Relaxed structures: Y7Ga3N2

In Y7Ga3N2, one Ga atom in 6 (12-fold site) was replaced by Si, In or Hg. All runs used one cell of 24 atoms, in which the atoms and the lattice relaxed.

Y7Ga3N2 (P2/m), relaxed in r2SCAN:
{"group": "P2/m", "cell": {"a": 4.762, "b": 4.621, "c": 12.164, "beta": 101.28}, "sites": [["Ga", "1e", 0.5, 0.5, 0], ["Ga", "2n", 0.3104, 0.5, 0.6205], ["N", "2m", 0.0999, 0, 0.2], ["Y", "1a", 0, 0, 0], ["Y", "2m", 0.2016, 0, 0.4033], ["Y", "2m", 0.3962, 0, 0.7923], ["Y", "2n", 0.0972, 0.5, 0.1945]]}

Y7Ga3N2 (P2/m), relaxed in PBEsol:
{"group": "P2/m", "cell": {"a": 4.719, "b": 4.591, "c": 11.956, "beta": 101.35}, "sites": [["Ga", "1e", 0.5, 0.5, 0], ["Ga", "2n", 0.3087, 0.5, 0.6164], ["N", "2m", 0.1007, 0, 0.2017], ["Y", "1a", 0, 0, 0], ["Y", "2m", 0.2018, 0, 0.4035], ["Y", "2m", 0.3964, 0, 0.7926], ["Y", "2n", 0.0972, 0.5, 0.1948]]}

Y7Ga3N2 (P2/m), relaxed in r2SCAN+SOC:
{"group": "P2/m", "cell": {"a": 4.762, "b": 4.62, "c": 12.163, "beta": 101.29}, "sites": [["Ga", "1e", 0.5, 0.5, 0], ["Ga", "2n", 0.3104, 0.5, 0.6206], ["N", "2m", 0.0999, 0, 0.2], ["Y", "1a", 0, 0, 0], ["Y", "2m", 0.2016, 0, 0.4033], ["Y", "2m", 0.3962, 0, 0.7923], ["Y", "2n", 0.0973, 0.5, 0.1945]]}

Y7Ga3N2 (P2/m), relaxed in HSE06:
{"group": "P2/m", "cell": {"a": 4.758, "b": 4.612, "c": 12.203, "beta": 101.23}, "sites": [["Ga", "1e", 0.5, 0.5, 0], ["Ga", "2n", 0.3107, 0.5, 0.6209], ["N", "2m", 0.0993, 0, 0.1989], ["Y", "1a", 0, 0, 0], ["Y", "2m", 0.2011, 0, 0.4024], ["Y", "2m", 0.3964, 0, 0.7927], ["Y", "2n", 0.0972, 0.5, 0.1945]]}

Y7Ga3N2 (P2/m), relaxed in HISS:
{"group": "P2/m", "cell": {"a": 4.75, "b": 4.6, "c": 12.218, "beta": 101.17}, "sites": [["Ga", "1e", 0.5, 0.5, 0], ["Ga", "2n", 0.3116, 0.5, 0.6217], ["N", "2m", 0.0989, 0, 0.1984], ["Y", "1a", 0, 0, 0], ["Y", "2m", 0.2013, 0, 0.4029], ["Y", "2m", 0.3963, 0, 0.7922], ["Y", "2n", 0.0969, 0.5, 0.1943]]}

Si substituting for Ga (12-fold site) in Y7Ga3N2 (P2/m), 1 in 6, relaxed in r2SCAN:
{"group": "C2/m", "cell": {"a": 9.482, "b": 9.179, "c": 12.191, "beta": 101.21}, "sites": [["Ga", "2b", 0, 0.5, 0], ["Ga", "4i", 0.095, 0.5, 0.3895], ["Ga", "4i", 0.0953, 0, 0.3791], ["N", "8j", 0.2002, 0.2499, 0.8001], ["Si", "2a", 0, 0, 0], ["Y", "4e", 0.25, 0.25, 0], ["Y", "4i", 0.1749, 0, 0.8073], ["Y", "4i", 0.2278, 0.5, 0.8067], ["Y", "8j", 0.052, 0.274, 0.2083], ["Y", "8j", 0.1495, 0.2481, 0.5973]]}

Si substituting for Ga (12-fold site) in Y7Ga3N2 (P2/m), 1 in 6, relaxed in PBEsol:
{"group": "C2/m", "cell": {"a": 9.406, "b": 9.137, "c": 11.955, "beta": 101.33}, "sites": [["Ga", "2b", 0, 0.5, 0], ["Ga", "4i", 0.096, 0.5, 0.3889], ["Ga", "4i", 0.0961, 0, 0.3832], ["N", "8j", 0.1997, 0.25, 0.7985], ["Si", "2a", 0, 0, 0], ["Y", "4e", 0.25, 0.25, 0], ["Y", "4i", 0.1837, 0, 0.8069], ["Y", "4i", 0.2195, 0.5, 0.8068], ["Y", "8j", 0.0517, 0.2645, 0.2072], ["Y", "8j", 0.1494, 0.2488, 0.5969]]}

Si substituting for Ga (12-fold site) in Y7Ga3N2 (P2/m), 1 in 6, relaxed in r2SCAN+SOC:
{"group": "C2/m", "cell": {"a": 9.482, "b": 9.178, "c": 12.19, "beta": 101.2}, "sites": [["Ga", "2b", 0, 0.5, 0], ["Ga", "4i", 0.0947, 0.5, 0.3897], ["Ga", "4i", 0.0948, 0, 0.3791], ["N", "8j", 0.2003, 0.2499, 0.8], ["Si", "2a", 0, 0, 0], ["Y", "4e", 0.25, 0.25, 0], ["Y", "4i", 0.1745, 0, 0.8072], ["Y", "4i", 0.2283, 0.5, 0.8067], ["Y", "8j", 0.052, 0.2745, 0.2083], ["Y", "8j", 0.1495, 0.2482, 0.5972]]}

Si substituting for Ga (12-fold site) in Y7Ga3N2 (P2/m), 1 in 6, relaxed in HSE06:
{"group": "C2/m", "cell": {"a": 9.472, "b": 9.174, "c": 12.205, "beta": 101.21}, "sites": [["Ga", "2b", 0, 0.5, 0], ["Ga", "4i", 0.0955, 0.5, 0.3876], ["Ga", "4i", 0.0955, 0, 0.3782], ["N", "8j", 0.2003, 0.25, 0.8011], ["Si", "2a", 0, 0, 0], ["Y", "4e", 0.25, 0.25, 0], ["Y", "4i", 0.1782, 0, 0.8073], ["Y", "4i", 0.2246, 0.5, 0.8073], ["Y", "8j", 0.052, 0.2707, 0.2078], ["Y", "8j", 0.1497, 0.249, 0.5983]]}

Si substituting for Ga (12-fold site) in Y7Ga3N2 (P2/m), 1 in 6, relaxed in HISS:
{"group": "C2/m", "cell": {"a": 9.44, "b": 9.132, "c": 12.264, "beta": 101.11}, "sites": [["Ga", "2b", 0, 0.5, 0], ["Ga", "4i", 0.0939, 0.5, 0.3938], ["Ga", "4i", 0.0949, 0, 0.3779], ["N", "8j", 0.2005, 0.2498, 0.8014], ["Si", "2a", 0, 0, 0], ["Y", "4e", 0.25, 0.25, 0], ["Y", "4i", 0.1671, 0, 0.8076], ["Y", "4i", 0.2352, 0.5, 0.8071], ["Y", "8j", 0.0522, 0.283, 0.209], ["Y", "8j", 0.1497, 0.2479, 0.5981]]}

In substituting for Ga (12-fold site) in Y7Ga3N2 (P2/m), 1 in 6, relaxed in r2SCAN:
{"group": "C2/m", "cell": {"a": 9.563, "b": 9.266, "c": 12.204, "beta": 101.3}, "sites": [["Ga", "2b", 0, 0.5, 0], ["Ga", "4i", 0.0948, 0.5, 0.3794], ["Ga", "4i", 0.0951, 0, 0.3808], ["In", "2a", 0, 0, 0], ["N", "8j", 0.1998, 0.25, 0.7993], ["Y", "4e", 0.25, 0.25, 0], ["Y", "4i", 0.1937, 0.5, 0.8035], ["Y", "4i", 0.208, 0, 0.8035], ["Y", "8j", 0.0525, 0.246, 0.2102], ["Y", "8j", 0.149, 0.2503, 0.5961]]}

In substituting for Ga (12-fold site) in Y7Ga3N2 (P2/m), 1 in 6, relaxed in PBEsol:
{"group": "C2/m", "cell": {"a": 9.475, "b": 9.207, "c": 11.998, "beta": 101.41}, "sites": [["Ga", "2b", 0, 0.5, 0], ["Ga", "4i", 0.0962, 0, 0.3847], ["Ga", "4i", 0.0962, 0.5, 0.3836], ["In", "2a", 0, 0, 0], ["N", "8j", 0.1994, 0.25, 0.7977], ["Y", "4e", 0.25, 0.25, 0], ["Y", "4i", 0.1935, 0.5, 0.8031], ["Y", "4i", 0.2079, 0, 0.8033], ["Y", "8j", 0.0525, 0.2463, 0.2099], ["Y", "8j", 0.149, 0.2503, 0.5959]]}

In substituting for Ga (12-fold site) in Y7Ga3N2 (P2/m), 1 in 6, relaxed in r2SCAN+SOC:
{"group": "C2/m", "cell": {"a": 9.563, "b": 9.266, "c": 12.203, "beta": 101.3}, "sites": [["Ga", "2b", 0, 0.5, 0], ["Ga", "4i", 0.0949, 0.5, 0.3794], ["Ga", "4i", 0.0951, 0, 0.3809], ["In", "2a", 0, 0, 0], ["N", "8j", 0.1998, 0.25, 0.7992], ["Y", "4e", 0.25, 0.25, 0], ["Y", "4i", 0.1937, 0.5, 0.8035], ["Y", "4i", 0.208, 0, 0.8036], ["Y", "8j", 0.0525, 0.2459, 0.2101], ["Y", "8j", 0.149, 0.2504, 0.5961]]}

In substituting for Ga (12-fold site) in Y7Ga3N2 (P2/m), 1 in 6, relaxed in HSE06:
{"group": "C2/m", "cell": {"a": 9.553, "b": 9.249, "c": 12.24, "beta": 101.26}, "sites": [["Ga", "2b", 0, 0.5, 0], ["Ga", "4i", 0.0949, 0.5, 0.3792], ["Ga", "4i", 0.095, 0, 0.3802], ["In", "2a", 0, 0, 0], ["N", "8j", 0.2001, 0.25, 0.8004], ["Y", "4e", 0.25, 0.25, 0], ["Y", "4i", 0.1955, 0.5, 0.8036], ["Y", "4i", 0.2063, 0, 0.8037], ["Y", "8j", 0.0524, 0.2472, 0.2095], ["Y", "8j", 0.1492, 0.2501, 0.5971]]}

In substituting for Ga (12-fold site) in Y7Ga3N2 (P2/m), 1 in 6, relaxed in HISS:
{"group": "C2/m", "cell": {"a": 9.538, "b": 9.225, "c": 12.256, "beta": 101.24}, "sites": [["Ga", "2b", 0, 0.5, 0], ["Ga", "4i", 0.0949, 0.5, 0.3783], ["Ga", "4i", 0.095, 0, 0.3796], ["In", "2a", 0, 0, 0], ["N", "8j", 0.2001, 0.25, 0.8008], ["Y", "4e", 0.25, 0.25, 0], ["Y", "4i", 0.1947, 0.5, 0.8038], ["Y", "4i", 0.2071, 0, 0.804], ["Y", "8j", 0.0526, 0.2463, 0.2101], ["Y", "8j", 0.1491, 0.25, 0.5965]]}

Hg substituting for Ga (12-fold site) in Y7Ga3N2 (P2/m), 1 in 6, relaxed in r2SCAN:
{"group": "C2/m", "cell": {"a": 9.549, "b": 9.268, "c": 12.179, "beta": 101.29}, "sites": [["Ga", "2b", 0, 0.5, 0], ["Ga", "4i", 0.0945, 0, 0.3803], ["Ga", "4i", 0.0947, 0.5, 0.3783], ["Hg", "2a", 0, 0, 0], ["N", "8j", 0.1999, 0.25, 0.7992], ["Y", "4e", 0.25, 0.25, 0], ["Y", "4i", 0.1966, 0.5, 0.8045], ["Y", "4i", 0.2058, 0, 0.8049], ["Y", "8j", 0.0519, 0.2466, 0.2079], ["Y", "8j", 0.1492, 0.2501, 0.5968]]}

Hg substituting for Ga (12-fold site) in Y7Ga3N2 (P2/m), 1 in 6, relaxed in PBEsol:
{"group": "C2/m", "cell": {"a": 9.465, "b": 9.212, "c": 11.958, "beta": 101.26}, "sites": [["Ga", "2b", 0, 0.5, 0], ["Ga", "4i", 0.0935, 0, 0.3852], ["Ga", "4i", 0.0941, 0.5, 0.3826], ["Hg", "2a", 0, 0, 0], ["N", "8j", 0.2001, 0.25, 0.7976], ["Y", "4e", 0.25, 0.25, 0], ["Y", "4i", 0.1969, 0.5, 0.804], ["Y", "4i", 0.2063, 0, 0.8043], ["Y", "8j", 0.0514, 0.2476, 0.2079], ["Y", "8j", 0.1494, 0.2505, 0.5962]]}

Hg substituting for Ga (12-fold site) in Y7Ga3N2 (P2/m), 1 in 6, relaxed in r2SCAN+SOC:
{"group": "C2/m", "cell": {"a": 9.546, "b": 9.267, "c": 12.174, "beta": 101.3}, "sites": [["Ga", "2b", 0, 0.5, 0], ["Ga", "4i", 0.0946, 0, 0.3803], ["Ga", "4i", 0.0948, 0.5, 0.3783], ["Hg", "2a", 0, 0, 0], ["N", "8j", 0.1998, 0.25, 0.7992], ["Y", "4e", 0.25, 0.25, 0], ["Y", "4i", 0.1974, 0.5, 0.8047], ["Y", "4i", 0.2051, 0, 0.8051], ["Y", "8j", 0.0519, 0.2471, 0.2076], ["Y", "8j", 0.1492, 0.2501, 0.5968]]}

Hg substituting for Ga (12-fold site) in Y7Ga3N2 (P2/m), 1 in 6, relaxed in HSE06:
{"group": "C2/m", "cell": {"a": 9.542, "b": 9.257, "c": 12.216, "beta": 101.26}, "sites": [["Ga", "2b", 0, 0.5, 0], ["Ga", "4i", 0.0944, 0, 0.3795], ["Ga", "4i", 0.0949, 0.5, 0.3784], ["Hg", "2a", 0, 0, 0], ["N", "8j", 0.2, 0.25, 0.8001], ["Y", "4e", 0.25, 0.25, 0], ["Y", "4i", 0.1989, 0.5, 0.8046], ["Y", "4i", 0.2035, 0, 0.8051], ["Y", "8j", 0.0518, 0.2485, 0.2073], ["Y", "8j", 0.1495, 0.2498, 0.5979]]}

Hg substituting for Ga (12-fold site) in Y7Ga3N2 (P2/m), 1 in 6, relaxed in HISS:
{"group": "C2/m", "cell": {"a": 9.526, "b": 9.23, "c": 12.244, "beta": 101.22}, "sites": [["Ga", "2b", 0, 0.5, 0], ["Ga", "4i", 0.0941, 0, 0.3787], ["Ga", "4i", 0.0948, 0.5, 0.3768], ["Hg", "2a", 0, 0, 0], ["N", "8j", 0.2001, 0.25, 0.8006], ["Y", "4e", 0.25, 0.25, 0], ["Y", "4i", 0.1978, 0.5, 0.8051], ["Y", "4i", 0.2048, 0, 0.8056], ["Y", "8j", 0.0519, 0.247, 0.2076], ["Y", "8j", 0.1494, 0.2496, 0.5974]]}
